Relaxed structures: Amm2 KNbO3(010) on P-3m1 BaMg2As2(0001)

4 cells of KNbO3(010) on 5 of BaMg2As2(0001), with [100] along [1-100]; the film is strained by −2.0% and −2.4% in the plane and +1.9% along its normal. The learned potential PET-MAD placed the film on the substrate, for up to three pairs of terminations. DFT then relaxed up to 6 Å on each side of the interface, with the rest of the substrate held and the rest of the film rigid, and the same atoms of each slab alone.

The interface (30 As, 15 Ba, 28 K, 30 Mg, 28 Nb and 84 O atoms), relaxed in r2SCAN+rVV10:
215
Lattice="0 7.7389 0 -11.1701 -3.8694 0 0 0 57.6" pbc="T T F"
Mg -8.941 -2.578 7.219
Mg -6.707 1.292 7.219
Mg -2.239 1.292 7.219
Mg -4.473 5.161 7.219
Mg -0.004 5.161 7.219
As -6.705 -1.29 7.796
As -8.939 2.58 7.796
As -4.471 2.58 7.796
As -0.003 2.58 7.796
As -2.237 6.449 7.796
Ba -11.168 -3.865 9.993
Ba -8.934 0.005 9.993
Ba -4.466 0.005 9.993
Ba -6.7 3.874 9.993
Ba -2.232 3.874 9.993
As -8.936 -2.58 12.099
As -6.702 1.29 12.099
As -2.234 1.29 12.099
As -4.468 5.159 12.099
As 0 5.159 12.099
Mg -6.702 -1.29 12.897
Mg -8.936 2.58 12.897
Mg -4.468 2.58 12.897
Mg 0 2.58 12.897
Mg -2.234 6.449 12.897
Mg -8.936 -2.58 14.794
Mg -6.702 1.29 14.794
Mg -2.234 1.29 14.794
Mg -4.468 5.159 14.794
Mg 0 5.159 14.794
As -6.702 -1.29 15.593
As -8.936 2.58 15.593
As -4.468 2.58 15.593
As 0 2.58 15.593
As -2.234 6.449 15.593
Ba -8.936 0 17.71
Ba -4.468 0 17.71
Ba 0 0 17.71
Ba -6.702 3.869 17.71
Ba -2.234 3.869 17.71
As -8.936 -2.58 19.827
As -6.702 1.29 19.827
As -2.234 1.29 19.827
As -4.468 5.159 19.827
As 0 5.159 19.827
Mg -6.702 -1.29 20.626
Mg -8.936 2.58 20.626
Mg -4.468 2.58 20.626
Mg 0 2.58 20.626
Mg -2.234 6.449 20.626
Mg -8.936 -2.58 22.523
Mg -6.702 1.29 22.523
Mg -2.234 1.29 22.523
Mg -4.468 5.159 22.523
Mg 0 5.159 22.523
As -6.702 -1.29 23.322
As -8.936 2.58 23.322
As -4.468 2.58 23.322
As 0 2.58 23.322
As -2.234 6.449 23.322
Ba -2.258 3.899 25.421
Ba -8.896 0.046 25.501
Ba -4.486 0.032 25.491
Ba -11.162 3.811 25.458
Ba -6.72 3.863 25.503
As -2.178 1.261 27.485
As -4.521 5.159 27.463
As -8.989 -2.56 27.612
As -6.596 1.384 27.757
As -0.035 5.165 27.757
Mg -0.033 2.587 28.028
Mg -6.758 -1.261 28.307
Mg -2.371 6.448 28.332
Mg -8.924 2.606 28.448
Mg -4.212 2.684 28.379
O -6.744 -1.273 30.246
O -2.98 6.536 30.206
O -9.04 2.656 30.413
O -3.615 2.674 30.36
K -4.986 0.553 30.842
K -4.958 4.733 31.059
K -10.476 -3.103 31.41
K -10.494 0.659 31.385
O -1.908 0.761 31.672
Nb -2.412 2.645 31.742
O -1.927 4.539 31.679
O -7.648 0.715 31.775
Nb -7.914 2.635 31.849
O -7.631 4.538 31.814
Nb -2.213 6.52 31.843
Nb -7.555 -1.229 31.883
O -9.185 -1.238 32.973
O -6.184 2.621 33.045
O -0.574 6.516 33.027
O -3.532 -1.217 33.099
O -0.698 2.651 33.096
O -6.226 -1.223 33.175
O -3.483 2.639 33.205
O -9.052 2.627 33.274
Nb -10.641 -1.223 34.491
O -10.44 -3.171 34.596
O -10.44 0.715 34.603
K -7.767 0.691 34.634
O -4.849 0.701 34.621
K -2.16 0.754 34.611
Nb -10.631 2.645 34.614
Nb -5.079 2.641 34.559
K -2.16 4.543 34.608
K -7.769 4.598 34.632
O -4.853 4.582 34.592
Nb -4.972 -1.225 34.697
O -9.056 -1.227 36.039
O -6.278 -1.234 36.018
O -6.343 2.642 35.954
O -0.713 2.638 35.95
O -3.509 6.508 36.038
O -0.769 6.509 35.965
O -9.132 2.645 36.085
O -3.527 2.648 36.076
K -10.544 -3.156 37.477
Nb -7.852 -1.19 37.478
K -10.544 0.713 37.477
O -7.605 0.704 37.479
K -4.959 0.713 37.477
O -2.02 0.704 37.479
Nb -7.852 2.68 37.478
Nb -2.267 2.68 37.478
O -7.605 4.573 37.479
K -4.959 4.583 37.477
O -2.02 4.573 37.479
Nb -2.267 6.549 37.478
O -9.058 -1.246 38.908
O -6.268 -1.24 38.949
O -9.058 2.624 38.908
O -6.268 2.629 38.949
O -3.473 2.624 38.908
O -0.683 2.629 38.949
O -3.473 6.493 38.908
O -0.683 6.498 38.949
O -10.398 -3.166 40.376
Nb -10.644 -1.19 40.375
Nb -5.059 -1.19 40.375
O -10.398 0.704 40.376
K -7.752 0.713 40.374
O -4.812 0.703 40.376
K -2.167 0.713 40.374
Nb -10.644 2.68 40.375
Nb -5.059 2.68 40.375
K -7.752 4.583 40.374
O -4.812 4.573 40.376
K -2.167 4.583 40.374
O -9.061 -1.24 41.846
O -6.266 -1.246 41.805
O -9.061 2.629 41.846
O -6.266 2.624 41.805
O -3.476 2.629 41.846
O -0.68 2.624 41.805
O -3.476 6.498 41.846
O -0.68 6.493 41.805
K -10.544 -3.156 43.271
Nb -7.852 -1.19 43.272
K -10.544 0.713 43.271
O -7.605 0.704 43.273
K -4.959 0.713 43.271
O -2.02 0.704 43.273
Nb -7.852 2.68 43.272
Nb -2.267 2.68 43.272
O -7.605 4.573 43.273
K -4.959 4.583 43.271
O -2.02 4.573 43.273
Nb -2.267 6.549 43.272
O -9.058 -1.246 44.702
O -6.268 -1.24 44.743
O -9.058 2.624 44.702
O -6.268 2.629 44.743
O -3.473 2.624 44.702
O -0.683 2.629 44.743
O -3.473 6.493 44.702
O -0.683 6.498 44.743
O -10.392 -3.175 46.145
O -10.392 0.695 46.145
K -7.73 0.699 46.13
O -4.807 0.695 46.145
K -2.144 0.699 46.13
K -7.73 4.569 46.13
O -4.807 4.564 46.145
K -2.144 4.569 46.13
Nb -10.641 -1.24 46.172
Nb -5.056 -1.24 46.172
Nb -10.641 2.629 46.172
Nb -5.056 2.629 46.172
O -9.019 -1.238 47.549
O -9.019 2.631 47.549
O -3.434 2.631 47.549
O -3.434 6.501 47.549
O -6.159 -1.238 47.672
O -6.159 2.631 47.672
O -0.574 2.631 47.672
O -0.574 6.5 47.672
Nb -7.904 -1.239 48.997
Nb -7.904 2.63 48.997
Nb -2.319 2.63 48.997
Nb -2.319 6.5 48.997
O -7.455 0.697 49.136
O -1.87 0.697 49.136
O -7.455 4.566 49.136
O -1.87 4.566 49.136
K -10.511 -3.174 49.323
K -10.511 0.696 49.323
K -4.926 0.696 49.323
K -4.926 4.565 49.323
O -9.053 -1.237 50.34
O -9.053 2.632 50.34
O -3.467 2.632 50.34
O -3.467 6.502 50.34

The strained slab of Amm2 KNbO3(010) alone (28 K, 28 Nb and 84 O atoms), relaxed in r2SCAN+rVV10:
140
Lattice="0 7.7389 0 -11.1701 -3.8694 0 0 0 33.6" pbc="T T F"
O -9.087 -1.208 6.849
O -3.502 -1.208 6.849
O -9.087 2.661 6.849
O -3.502 2.661 6.849
K -10.525 -3.143 7.837
K -10.525 0.726 7.837
K -4.94 0.726 7.837
K -4.94 4.596 7.837
O -7.471 0.726 8.017
O -1.886 0.726 8.017
O -7.471 4.596 8.017
O -1.886 4.596 8.017
Nb -7.927 -1.208 8.182
Nb -7.927 2.661 8.182
Nb -2.342 2.661 8.182
Nb -2.342 6.531 8.182
O -6.171 -1.209 9.489
O -6.171 2.66 9.489
O -0.586 2.66 9.489
O -0.586 6.53 9.489
O -9.028 -1.208 9.641
O -9.028 2.661 9.641
O -3.443 2.661 9.641
O -3.443 6.531 9.641
O -10.422 -3.144 11.031
Nb -10.666 -1.209 11.002
Nb -5.081 -1.209 11.002
O -10.422 0.725 11.031
K -7.765 0.73 11.044
O -4.837 0.725 11.031
K -2.18 0.73 11.044
Nb -10.666 2.661 11.002
Nb -5.081 2.661 11.002
K -7.765 4.599 11.044
O -4.837 4.595 11.031
K -2.18 4.599 11.044
O -6.338 -1.211 12.396
O -6.338 2.658 12.396
O -0.753 2.658 12.395
O -0.753 6.528 12.395
O -9.116 -1.209 12.5
O -3.531 -1.209 12.5
O -9.116 2.661 12.5
O -3.531 2.661 12.5
K -10.574 -3.137 13.904
Nb -7.881 -1.171 13.905
K -10.574 0.732 13.904
O -7.635 0.723 13.906
K -4.989 0.732 13.904
O -2.05 0.723 13.906
Nb -7.881 2.699 13.905
Nb -2.296 2.699 13.905
O -7.635 4.592 13.906
K -4.989 4.602 13.904
O -2.05 4.592 13.906
Nb -2.296 6.568 13.905
O -9.088 -1.227 15.335
O -9.088 2.643 15.335
O -3.503 2.643 15.335
O -3.503 6.512 15.335
O -6.298 -1.222 15.376
O -6.298 2.648 15.376
O -0.713 2.648 15.376
O -0.713 6.517 15.376
O -10.427 -3.147 16.802
Nb -10.674 -1.171 16.801
Nb -5.089 -1.171 16.801
O -10.427 0.722 16.802
K -7.781 0.732 16.8
O -4.842 0.722 16.802
K -2.196 0.732 16.8
Nb -10.674 2.699 16.801
Nb -5.089 2.699 16.801
K -7.781 4.602 16.8
O -4.842 4.592 16.802
K -2.196 4.602 16.8
O -6.295 -1.227 18.231
O -6.295 2.643 18.231
O -0.71 2.643 18.231
O -0.71 6.512 18.231
O -9.091 -1.222 18.272
O -9.091 2.648 18.272
O -3.506 2.648 18.272
O -3.506 6.517 18.272
K -10.574 -3.137 19.697
Nb -7.881 -1.171 19.698
K -10.574 0.732 19.697
O -7.635 0.723 19.699
K -4.989 0.732 19.697
O -2.05 0.723 19.699
Nb -7.881 2.699 19.698
Nb -2.296 2.699 19.698
O -7.635 4.592 19.699
K -4.989 4.602 19.697
O -2.05 4.592 19.699
Nb -2.296 6.568 19.698
O -9.088 -1.227 21.128
O -9.088 2.643 21.128
O -3.503 2.643 21.128
O -3.503 6.512 21.128
O -6.298 -1.222 21.169
O -6.298 2.648 21.169
O -0.713 2.648 21.169
O -0.713 6.517 21.169
O -10.422 -3.155 22.571
Nb -10.671 -1.221 22.598
Nb -5.086 -1.221 22.598
O -10.422 0.714 22.571
K -7.759 0.718 22.556
O -4.837 0.714 22.571
K -2.174 0.718 22.556
Nb -10.671 2.648 22.598
Nb -5.086 2.648 22.598
K -7.759 4.588 22.556
O -4.837 4.583 22.571
K -2.174 4.588 22.556
O -9.048 -1.219 23.976
O -9.048 2.65 23.976
O -3.463 2.65 23.976
O -3.463 6.52 23.976
O -6.189 -1.219 24.098
O -6.189 2.65 24.098
O -0.604 2.65 24.098
O -0.604 6.519 24.098
Nb -7.934 -1.22 25.423
Nb -7.934 2.649 25.423
Nb -2.349 2.649 25.423
Nb -2.349 6.519 25.423
O -7.485 0.716 25.562
O -1.9 0.716 25.562
O -7.485 4.585 25.562
O -1.9 4.586 25.562
K -10.54 -3.155 25.749
K -10.54 0.715 25.749
K -4.955 0.715 25.749
K -4.955 4.584 25.749
O -9.082 -1.218 26.767
O -9.082 2.651 26.767
O -3.497 2.651 26.767
O -3.497 6.521 26.767
